Relaxed crystal structures

ZrNbSi2 (P-6m2), relaxed in r2SCAN:
{"group": "P-6m2", "cell": {"a": 3.951, "c": 5.346}, "sites": [["Zr", "1a", 0, 0, 0], ["Nb", "1d", "1/3", "2/3", 0.5], ["Si", "2i", "2/3", "1/3", 0.2677]]}

ZrNbSi2 (Amm2), relaxed in r2SCAN:
{"group": "Amm2", "cell": {"a": 3.739, "b": 3.624, "c": 9.684}, "sites": [["Zr", "2a", 0, 0, 0.148], ["Nb", "2b", 0.5, 0, 0.8592], ["Si", "2a", 0, 0, 0.4244], ["Si", "2b", 0.5, 0, 0.5792]]}

ZrNbSi2 (P21/m), relaxed in r2SCAN:
{"group": "P2_1/m", "cell": {"a": 6.756, "b": 3.762, "c": 5.179, "beta": 88.59}, "sites": [["Nb", "2e", 0.177, 0.25, 0.1285], ["Zr", "2e", 0.6767, 0.25, 0.3723], ["Si", "2e", 0.0391, 0.25, 0.6432], ["Si", "2e", 0.5465, 0.25, 0.8652]]}

ZrNbSi2 (P-1), relaxed in r2SCAN:
{"group": "P-1", "cell": {"a": 13.799, "b": 6.871, "c": 6.694, "alpha": 89.89, "beta": 110.02, "gamma": 89.84}, "sites": [["Si", "1a", 0, 0, 0], ["Si", "1g", 0, 0.5, 0.5], ["Nb", "1d", 0.5, 0, 0], ["Zr", "1h", 0.5, 0.5, 0.5], ["Zr", "2i", 0.1538, 0.1723, 0.4249], ["Zr", "2i", 0.1529, 0.3304, 0.9219], ["Zr", "2i", 0.6564, 0.1692, 0.4426], ["Zr", "2i", 0.6564, 0.3271, 0.9423], ["Nb", "2i", 0.1186, 0.6934, 0.2379], ["Nb", "2i", 0.1201, 0.8112, 0.7405], ["Nb", "2i", 0.627, 0.6775, 0.259], ["Nb", "2i", 0.627, 0.8226, 0.7602], ["Si", "2i", 0.2099, 0.9683, 0.1268], ["Si", "2i", 0.21, 0.536, 0.6267], ["Si", "2i", 0.7147, 0.967, 0.151], ["Si", "2i", 0.7169, 0.5311, 0.6536], ["Si", "2i", 0.0072, 0.3812, 0.1337], ["Si", "2i", 0.0069, 0.1184, 0.6323], ["Si", "2i", 0.5043, 0.3724, 0.1247], ["Si", "2i", 0.5039, 0.1222, 0.6298]]}

Zr9Nb11Si16 (P-1), no spin, relaxed in r2SCAN:
{"group": "P-1", "cell": {"a": 13.785, "b": 6.897, "c": 6.741, "alpha": 89.97, "beta": 109.19, "gamma": 90}, "sites": [["Nb", "1a", 0, 0, 0], ["Nb", "1g", 0, 0.5, 0.5], ["Nb", "1d", 0.5, 0, 0], ["Zr", "1h", 0.5, 0.5, 0.5], ["Zr", "2i", 0.1545, 0.1713, 0.4358], ["Zr", "2i", 0.1543, 0.3283, 0.9359], ["Zr", "2i", 0.6561, 0.171, 0.4372], ["Zr", "2i", 0.6564, 0.3273, 0.9369], ["Nb", "2i", 0.1235, 0.6774, 0.2529], ["Nb", "2i", 0.1241, 0.8226, 0.7534], ["Nb", "2i", 0.6251, 0.678, 0.2537], ["Nb", "2i", 0.6251, 0.8239, 0.7551], ["Si", "2i", 0.2115, 0.9655, 0.1424], ["Si", "2i", 0.2115, 0.5343, 0.6423], ["Si", "2i", 0.7123, 0.9651, 0.1432], ["Si", "2i", 0.7142, 0.5356, 0.6448], ["Si", "2i", 0.0041, 0.3748, 0.1286], ["Si", "2i", 0.0044, 0.125, 0.6284], ["Si", "2i", 0.5045, 0.3728, 0.1246], ["Si", "2i", 0.5042, 0.1223, 0.6294]]}

ZrNbSi2 (Pbam), relaxed in r2SCAN:
{"group": "Pbam", "cell": {"a": 9.677, "b": 10.532, "c": 8.141}, "sites": [["Nb", "4f", 0, 0.5, 0.226], ["Nb", "8i", 0.0846, 0.2473, 0.2669], ["Zr", "8i", 0.1702, 0.9537, 0.2465], ["Zr", "4g", 0.3347, 0.1795, 0], ["Si", "8i", 0.3329, 0.1776, 0.3486], ["Si", "4g", 0.1451, 0.3849, 0], ["Si", "4h", 0.1155, 0.4285, 0.5], ["Si", "4g", 0.0394, 0.1143, 0], ["Si", "4h", 0.0191, 0.1054, 0.5]]}

ZrNbSi2 (P4/mbm), relaxed in r2SCAN:
{"group": "P4/mbm", "cell": {"a": 6.884, "c": 11.23}, "sites": [["Nb", "4g", 0.1713, 0.6713, 0], ["Nb", "4e", 0, 0, 0.1487], ["Zr", "8k", 0.1726, 0.6726, 0.3205], ["Si", "8k", 0.3741, 0.8741, 0.1541], ["Si", "4h", 0.376, 0.876, 0.5], ["Si", "4e", 0, 0, 0.3968]]}

ZrNbSi2 (P-1), relaxed in r2SCAN:
{"group": "P-1", "cell": {"a": 14.378, "b": 6.898, "c": 6.796, "alpha": 90.1, "beta": 99.12, "gamma": 89.97}, "sites": [["Nb", "2i", 0.2261, 0.0022, 0.9095], ["Nb", "2i", 0.226, 0.4985, 0.4097], ["Zr", "2i", 0.362, 0.1723, 0.2807], ["Zr", "2i", 0.3612, 0.3274, 0.7811], ["Zr", "2i", 0.0869, 0.8273, 0.5279], ["Zr", "2i", 0.0873, 0.673, 0.0272], ["Zr", "2i", 0.3599, 0.6742, 0.1245], ["Nb", "2i", 0.3597, 0.8277, 0.6222], ["Nb", "2i", 0.1144, 0.3237, 0.6991], ["Nb", "2i", 0.1141, 0.1749, 0.201], ["Si", "2i", 0.2299, 0.3803, 0.0343], ["Si", "2i", 0.2313, 0.1187, 0.5348], ["Si", "2i", 0.2275, 0.6326, 0.7789], ["Si", "2i", 0.2269, 0.8698, 0.2825], ["Si", "2i", 0.035, 0.0361, 0.8429], ["Si", "2i", 0.0348, 0.465, 0.3419], ["Si", "2i", 0.4192, 0.9942, 0.9607], ["Si", "2i", 0.4191, 0.51, 0.4776], ["Si", "2i", 0.5031, 0.3791, 0.1331], ["Si", "2i", 0.5001, 0.1189, 0.6291]]}

ZrNbSi2 (P21/c), relaxed in r2SCAN:
{"group": "P2_1/c", "cell": {"a": 28.739, "b": 6.923, "c": 6.779, "beta": 99.71}, "sites": [["Nb", "4e", 0.114, 0, 0.9134], ["Zr", "4e", 0.1851, 0.1715, 0.297], ["Zr", "4e", 0.0433, 0.8278, 0.5306], ["Nb", "4e", 0.1707, 0.6771, 0.1242], ["Nb", "4e", 0.0574, 0.3227, 0.7029], ["Si", "4e", 0.1161, 0.3749, 0.0403], ["Si", "4e", 0.1121, 0.6249, 0.7868], ["Si", "4e", 0.2107, 0.9642, 0.9833], ["Si", "4e", 0.0175, 0.0347, 0.844], ["Nb", "4e", 0.3422, 0.0019, 0.7444], ["Zr", "4e", 0.4056, 0.1766, 0.1161], ["Zr", "4e", 0.2718, 0.8259, 0.3571], ["Zr", "4e", 0.4152, 0.6696, 0.9595], ["Nb", "4e", 0.2852, 0.3264, 0.529], ["Si", "4e", 0.3426, 0.386, 0.8679], ["Si", "4e", 0.3431, 0.6362, 0.6128], ["Si", "4e", 0.4441, 0.0073, 0.8208], ["Si", "4e", 0.2459, 0.0359, 0.6701], ["Si", "4e", 0.4795, 0.3318, 0.9602], ["Si", "4e", 0.4758, 0.5806, 0.6862]]}

ZrNbSi2 (Pmmn), relaxed in r2SCAN:
{"group": "Pmmn", "origin": 2, "cell": {"a": 3.636, "b": 3.742, "c": 9.667}, "sites": [["Nb", "2a", 0.25, 0.25, 0.1042], ["Zr", "2b", 0.25, 0.75, 0.3916], ["Si", "2a", 0.25, 0.25, 0.8357], ["Si", "2b", 0.25, 0.75, 0.6801]]}

ZrNbSi2 (Pmc21), relaxed in r2SCAN:
{"group": "Pmc2_1", "cell": {"a": 3.764, "b": 5.171, "c": 6.759}, "sites": [["Zr", "2a", 0, 0.8777, 0.177], ["Nb", "2b", 0.5, 0.6284, 0.8252], ["Si", "2a", 0, 0.3899, 0.045], ["Si", "2b", 0.5, 0.1187, 0.9586]]}

ZrNbSi2 (P21/c), no spin, relaxed in r2SCAN:
{"group": "P2_1/c", "cell": {"a": 28.754, "b": 6.984, "c": 6.768, "beta": 98.97}, "sites": [["Zr", "4e", 0.1166, 0, 0.9143], ["Nb", "4e", 0.1888, 0.1762, 0.2962], ["Nb", "4e", 0.0447, 0.8234, 0.5334], ["Zr", "4e", 0.1758, 0.6823, 0.1268], ["Zr", "4e", 0.0577, 0.3177, 0.7017], ["Si", "4e", 0.1221, 0.3731, 0.0373], ["Si", "4e", 0.1112, 0.6271, 0.7912], ["Si", "4e", 0.2156, 0.9746, 0.9878], ["Si", "4e", 0.0173, 0.0251, 0.8396], ["Zr", "4e", 0.3502, -0.0023, 0.7435], ["Nb", "4e", 0.4109, 0.1767, 0.1174], ["Nb", "4e", 0.2783, 0.8206, 0.3613], ["Nb", "4e", 0.4219, 0.6642, 0.9508], ["Zr", "4e", 0.2906, 0.3228, 0.5316], ["Si", "4e", 0.3507, 0.3905, 0.8669], ["Si", "4e", 0.3484, 0.6353, 0.6157], ["Si", "4e", 0.4472, 0.0093, 0.8107], ["Si", "4e", 0.2505, 0.0274, 0.6656], ["Si", "4e", 0.4794, 0.3371, 0.965], ["Si", "4e", 0.4735, 0.5818, 0.6757]]}

ZrNbSi2 (Pmn21), relaxed in r2SCAN:
{"group": "Pmn2_1", "cell": {"a": 3.753, "b": 6.764, "c": 5.182}, "sites": [["Zr", "2a", 0, 0.0749, 0], ["Nb", "2a", 0, 0.5735, 0.2488], ["Si", "2a", 0, 0.2185, 0.5103], ["Si", "2a", 0, 0.6957, 0.7361]]}
